Relaxed crystal structures

CaCuMgVSe4 (P4/nmm), relaxed in r2SCAN:
{"group": "P4/nmm", "origin": 2, "cell": {"a": 5.459, "c": 11.306}, "sites": [["Ca", "2a", 0.75, 0.25, 0], ["Cu", "2c", 0.25, 0.25, 0.2765], ["Mg", "2c", 0.25, 0.25, 0.7453], ["V", "2b", 0.75, 0.25, 0.5], ["Se", "2c", 0.25, 0.25, 0.5005], ["Se", "2c", 0.25, 0.25, 0.9787], ["Se", "4f", 0.75, 0.25, 0.2709]]}

CaCuMgVSe4 (Cmc21), relaxed in r2SCAN:
{"group": "Cmc2_1", "cell": {"a": 3.847, "b": 12.938, "c": 13.381}, "sites": [["Ca", "4a", 0, 0.1317, 0.25], ["Cu", "4a", 0, 0.8534, 0.2131], ["V", "4a", 0, 0.3568, 0.0415], ["Mg", "4a", 0, 0.3873, 0.4117], ["Se", "4a", 0, 0.4595, 0.2123], ["Se", "4a", 0, 0.7242, 0.0902], ["Se", "4a", 0, 0.7484, 0.3702], ["Se", "4a", 0, 0.9707, -0.0382]]}

CaCuMgVSe4 (R3m), relaxed in r2SCAN:
{"group": "R3m", "cell": {"a": 3.927, "c": 38.206}, "sites": [["Se", "3a", 0, 0, 0], ["V", "3a", 0, 0, 0.707], ["Se", "3a", 0, 0, 0.4041], ["Cu", "3a", 0, 0, 0.4663], ["Se", "3a", 0, 0, 0.1559], ["Mg", "3a", 0, 0, 0.8653], ["Se", "3a", 0, 0, 0.5719], ["Ca", "3a", 0, 0, 0.2862]]}

CaCuMgVSe4 (P21/m), relaxed in r2SCAN:
{"group": "P2_1/m", "cell": {"a": 6.697, "b": 3.964, "c": 13.376, "beta": 89.27}, "sites": [["V", "2e", 0.2853, 0.25, 0.0001], ["Ca", "2e", 0.2555, 0.25, 0.5012], ["Se", "2e", 0.5821, 0.25, 0.1121], ["Se", "2e", 0.0875, 0.75, 0.0876], ["Cu", "2e", 0.5752, 0.25, 0.2908], ["Mg", "2e", 0.0872, 0.75, 0.2714], ["Se", "2e", 0.9166, 0.25, 0.3629], ["Se", "2e", 0.418, 0.75, 0.3643]]}

CaCuMgVSe4 (P1), relaxed in r2SCAN:
{"group": "P1", "cell": {"a": 7.198, "b": 7.196, "c": 26.503, "alpha": 87.59, "beta": 95.02, "gamma": 119.41}, "sites": [["Se", "1a", 0.998, 0, 0.994], ["Se", "1a", 0.4956, 0.0005, 0.0049], ["Se", "1a", 0.0002, 0.5006, 0.0049], ["Se", "1a", 0.5033, 0.5046, -0.0035], ["V", "1a", 0.3661, 0.6517, 0.0561], ["V", "1a", 0.8367, 0.689, 0.0549], ["V", "1a", 0.3309, 0.185, 0.0543], ["V", "1a", 0.8668, 0.1494, 0.0547], ["Se", "1a", 0.7028, 0.3331, 0.1062], ["Se", "1a", 0.1966, 0.3403, 0.1153], ["Se", "1a", 0.698, 0.841, 0.1155], ["Se", "1a", 0.2061, 0.8319, 0.1092], ["Cu", "1a", 0.882, 0.6486, 0.1576], ["Cu", "1a", 0.4046, 0.1726, 0.1575], ["Cu", "1a", 0.2413, 0.3509, 0.2044], ["Cu", "1a", 0.7172, 0.8254, 0.2045], ["Cu", "1a", 0.2534, 0.8156, 0.2014], ["Se", "1a", 0.4226, 0.6631, 0.2584], ["Se", "1a", 0.9198, 0.6598, 0.2477], ["Se", "1a", 0.4224, 0.1638, 0.2477], ["Se", "1a", 0.9194, 0.1616, 0.2469], ["Mg", "1a", 0.7753, 0.3261, 0.3067], ["V", "1a", 0.2504, 0.2914, 0.31], ["V", "1a", 0.8117, 0.8504, 0.31], ["V", "1a", 0.2554, 0.8491, 0.3092], ["Se", "1a", 0.1267, -0.003, 0.3723], ["Se", "1a", 0.6207, -0.0116, 0.3622], ["Se", "1a", 0.1312, 0.5051, 0.3622], ["Se", "1a", 0.6171, 0.4965, 0.361], ["Ca", "1a", 0.4824, 0.6623, 0.4391], ["Ca", "1a", 0.8149, 0.3297, 0.4385], ["Cu", "1a", 0.1563, -0.0044, 0.4641], ["Se", "1a", 0.492, -0.0015, 0.5029], ["Se", "1a", 0.1692, 0.3176, 0.5029], ["Se", "1a", 0.8513, 0.6773, 0.5026], ["Mg", "1a", 0.8599, -0.0032, 0.5592], ["Mg", "1a", 0.1875, 0.669, 0.5591], ["Mg", "1a", 0.5125, 0.3209, 0.5598], ["Se", "1a", 0.2039, -0.006, 0.618], ["Se", "1a", 0.5368, 0.6608, 0.6155], ["Se", "1a", 0.8698, 0.3275, 0.6157], ["Ca", "1a", 0.5586, -0.005, 0.6814], ["Ca", "1a", 0.2267, 0.3315, 0.6813], ["Ca", "1a", 0.8906, 0.6589, 0.6814], ["Se", "1a", 0.9138, -0.0038, 0.7463], ["Se", "1a", 0.2477, 0.6626, 0.7491], ["Se", "1a", 0.5809, 0.3291, 0.7489], ["Mg", "1a", 0.2565, -0.0022, 0.8032], ["Mg", "1a", 0.6032, 0.6666, 0.8032], ["Mg", "1a", 0.9335, 0.3211, 0.8034], ["Se", "1a", 0.6298, -0.0078, 0.8612], ["Se", "1a", 0.2695, 0.3133, 0.8627], ["Se", "1a", 0.9454, 0.6746, 0.8613], ["Cu", "1a", 0.965, -0.0007, 0.9026], ["Ca", "1a", 0.2971, 0.6709, 0.9222], ["Ca", "1a", 0.6469, 0.3223, 0.9234]]}

CaCuMgVSe4 (P-1), relaxed in r2SCAN:
{"group": "P-1", "cell": {"a": 7.212, "b": 7.181, "c": 40.026, "alpha": 91.71, "beta": 86.94, "gamma": 119.99}, "sites": [["V", "1c", 0, 0.5, 0], ["V", "1e", 0.5, 0.5, 0], ["Se", "2i", 0.3166, 0.6564, 0.0406], ["Se", "2i", 0.8171, 0.6581, 0.0395], ["Se", "2i", 0.3175, 0.1588, 0.0354], ["Se", "2i", 0.8101, 0.1575, 0.0353], ["V", "2i", 0.9803, 0.0227, 0.0731], ["V", "2i", 0.4849, 0.0288, 0.0753], ["V", "2i", 0.9509, 0.4566, 0.0764], ["V", "2i", 0.4639, 0.4599, 0.0764], ["Se", "2i", 0.6252, 0.3238, 0.117], ["Se", "2i", 0.1297, 0.3234, 0.1137], ["Se", "2i", 0.6236, 0.8257, 0.1083], ["Se", "2i", 0.1197, 0.8219, 0.1079], ["Ca", "2i", 0.9324, -0.0212, 0.1626], ["Ca", "2i", 0.2782, 0.6732, 0.1617], ["Cu", "2i", 0.5985, 0.3214, 0.18], ["Se", "2i", 0.2661, 0.0017, 0.2031], ["Se", "2i", 0.9179, 0.326, 0.2018], ["Se", "2i", 0.588, 0.6472, 0.2025], ["Ca", "2i", 0.5831, -0.0056, 0.2467], ["Ca", "2i", 0.9056, 0.6529, 0.2467], ["Ca", "2i", 0.243, 0.3296, 0.2467], ["Se", "2i", 0.8973, -0.0055, 0.29], ["Se", "2i", 0.2306, 0.6583, 0.2897], ["Se", "2i", 0.5667, 0.3278, 0.2903], ["Mg", "2i", 0.2237, -0.0071, 0.3157], ["Cu", "2i", 0.8936, 0.3291, 0.3113], ["Cu", "2i", 0.5578, 0.6614, 0.3094], ["Se", "2i", 0.2058, -0.004, 0.3779], ["Se", "2i", 0.8778, 0.3346, 0.3728], ["Se", "2i", 0.5388, 0.6661, 0.3703], ["Mg", "2i", 0.8574, -0.0065, 0.3931], ["Mg", "2i", 0.2068, 0.6588, 0.3956], ["Mg", "2i", 0.5423, 0.3436, 0.3924], ["Se", "2i", 0.8492, -0.0212, 0.4589], ["Se", "2i", 0.1976, 0.6821, 0.4616], ["Se", "2i", 0.495, 0.3377, 0.4582], ["Cu", "2i", 0.1801, 0.0118, 0.4783], ["Mg", "2i", 0.8347, 0.326, 0.4724], ["Cu", "2i", 0.5201, 0.6701, 0.4794]]}

CaCuMgVSe4 (Pnma), relaxed in r2SCAN:
{"group": "Pnma", "cell": {"a": 13.469, "b": 3.839, "c": 12.885}, "sites": [["V", "4c", 0.0636, 0.25, 0.1247], ["Mg", "4c", 0.4375, 0.25, 0.1155], ["Ca", "4c", 0.239, 0.25, 0.8812], ["Cu", "4c", 0.253, 0.25, 0.6019], ["Se", "4c", 0.2369, 0.25, 0.2091], ["Se", "4c", 0.1175, 0.25, 0.4783], ["Se", "4c", 0.3961, 0.25, 0.4899], ["Se", "4c", 0.0154, 0.25, 0.7653]]}

CaCuMgVSe4 (P1), relaxed in r2SCAN:
{"group": "P1", "cell": {"a": 7.237, "b": 7.205, "c": 39.742, "alpha": 89.83, "beta": 90.63, "gamma": 119.93}, "sites": [["V", "1a", 0, 0.5, 0], ["V", "1a", 0.4974, 0.5001, -0.0007], ["Se", "1a", 0.3299, 0.6601, 0.0392], ["Se", "1a", 0.8303, 0.6617, 0.0378], ["Se", "1a", 0.3259, 0.1647, 0.0345], ["Se", "1a", 0.8168, 0.1605, 0.0338], ["V", "1a", 0.995, 0.0219, 0.0715], ["V", "1a", 0.5016, 0.0293, 0.0739], ["V", "1a", 0.9785, 0.4648, 0.0751], ["V", "1a", 0.4956, 0.4677, 0.0756], ["Se", "1a", 0.6638, 0.3253, 0.1161], ["Se", "1a", 0.1668, 0.3247, 0.1123], ["Se", "1a", 0.6538, 0.8288, 0.1078], ["Se", "1a", 0.1502, 0.8246, 0.1073], ["Ca", "1a", 0.982, 0.9817, 0.1609], ["Ca", "1a", 0.3273, 0.6722, 0.1599], ["Cu", "1a", 0.6575, 0.325, 0.1789], ["Se", "1a", 0.3315, 0.0029, 0.2022], ["Se", "1a", 0.9832, 0.3278, 0.2017], ["Se", "1a", 0.6537, 0.6495, 0.2021], ["Ca", "1a", 0.6607, 0.9959, 0.2452], ["Ca", "1a", 0.9923, 0.6596, 0.2452], ["Ca", "1a", 0.3248, 0.328, 0.2453], ["Se", "1a", 0.9963, 0.9952, 0.2887], ["Se", "1a", 0.33, 0.6626, 0.2888], ["Se", "1a", 0.6628, 0.3288, 0.2889], ["Cu", "1a", 0.3355, 0.9962, 0.308], ["Cu", "1a", 1.0023, 0.3297, 0.308], ["Cu", "1a", 0.6689, 0.6631, 0.308], ["Cu", "1a", 0.9621, 0.9972, 0.3511], ["Cu", "1a", 0.2954, 0.6638, 0.3511], ["Cu", "1a", 0.6287, 0.3305, 0.3511], ["Se", "1a", 0.301, 0.9979, 0.3698], ["Se", "1a", 0.9678, 0.3313, 0.3698], ["Se", "1a", 0.6344, 0.6647, 0.3698], ["Ca", "1a", 0.6379, 0.9991, 0.4148], ["Ca", "1a", 0.9712, 0.6658, 0.4148], ["Ca", "1a", 0.3046, 0.3324, 0.4148], ["Se", "1a", 0.9744, 1.0002, 0.4573], ["Se", "1a", 0.3078, 0.6669, 0.4573], ["Se", "1a", 0.6412, 0.3336, 0.4573], ["Cu", "1a", 0.309, 1.0008, 0.4761], ["Cu", "1a", 0.9756, 0.334, 0.4761], ["Cu", "1a", 0.6422, 0.6674, 0.4761], ["Se", "1a", 0.3127, 1.003, 0.5359], ["Se", "1a", 0.9792, 0.336, 0.5359], ["Se", "1a", 0.6457, 0.6696, 0.5359], ["Mg", "1a", 0.6472, 1.004, 0.5573], ["Mg", "1a", 0.9805, 0.6706, 0.5571], ["Mg", "1a", 0.3137, 0.3372, 0.5573], ["Se", "1a", 0.6515, 0.006, 0.6222], ["Se", "1a", 0.9848, 0.6723, 0.6219], ["Se", "1a", 0.3179, 0.3387, 0.6221], ["Mg", "1a", 0.3192, 1.0049, 0.6441], ["Mg", "1a", 0.9867, 0.3394, 0.6441], ["Mg", "1a", 0.6534, 0.672, 0.6439], ["Se", "1a", 0.323, 1.0035, 0.7088], ["Se", "1a", -0.0074, 0.3416, 0.7087], ["Se", "1a", 0.6575, 0.6724, 0.7085], ["Mg", "1a", 0.6608, 0.0086, 0.7301], ["Mg", "1a", -0.0101, 0.6733, 0.7314], ["Mg", "1a", 0.3261, 0.3387, 0.7304], ["Se", "1a", 0.6638, 1.0066, 0.7947], ["Se", "1a", -0.006, 0.674, 0.7961], ["Se", "1a", 0.3343, 0.3451, 0.795], ["Mg", "1a", 0.3303, 0.6769, 0.8106], ["Ca", "1a", 0.0029, 0.0197, 0.831], ["Ca", "1a", 0.6599, 0.3317, 0.8315], ["Se", "1a", 0.3285, 0.6765, 0.8825], ["Se", "1a", 0.8255, 0.6776, 0.8842], ["Se", "1a", 0.3292, 0.1763, 0.8908], ["Se", "1a", 0.8321, 0.18, 0.891], ["V", "1a", 0.9818, 0.9764, 0.9246], ["V", "1a", 0.4793, 0.9736, 0.9233], ["V", "1a", 0.0186, 0.5496, 0.9219], ["V", "1a", 0.5123, 0.5451, 0.9222], ["Se", "1a", 0.6673, 0.346, 0.9584], ["Se", "1a", 0.1675, 0.3449, 0.9588], ["Se", "1a", 0.6653, 0.8438, 0.9633], ["Se", "1a", 0.1698, 0.8439, 0.9631]]}

CaCuMgVSe4 (P21/m), relaxed in r2SCAN:
{"group": "P2_1/m", "cell": {"a": 7.896, "b": 3.915, "c": 21.982, "beta": 91.64}, "sites": [["Ca", "2e", 0.1035, 0.25, 0.3063], ["Ca", "2e", 0.6306, 0.25, 0.5663], ["Cu", "2e", 0.3603, 0.25, 0.8909], ["Cu", "2e", 0.844, 0.25, 0.1218], ["Mg", "2e", 0.1313, 0.25, 0.569], ["Mg", "2e", 0.621, 0.25, 0.3048], ["V", "2e", 0.1509, 0.25, 0.0648], ["V", "2e", 0.6556, 0.25, 0.8327], ["Se", "2e", 0.0943, 0.25, 0.9464], ["Se", "2e", 0.1071, 0.25, 0.4385], ["Se", "2e", 0.1267, 0.25, 0.1752], ["Se", "2e", 0.1535, 0.25, 0.6926], ["Se", "2e", 0.5836, 0.25, 0.178], ["Se", "2e", 0.6244, 0.25, 0.707], ["Se", "2e", 0.6309, 0.25, 0.432], ["Se", "2e", 0.6405, 0.25, 0.9454]]}
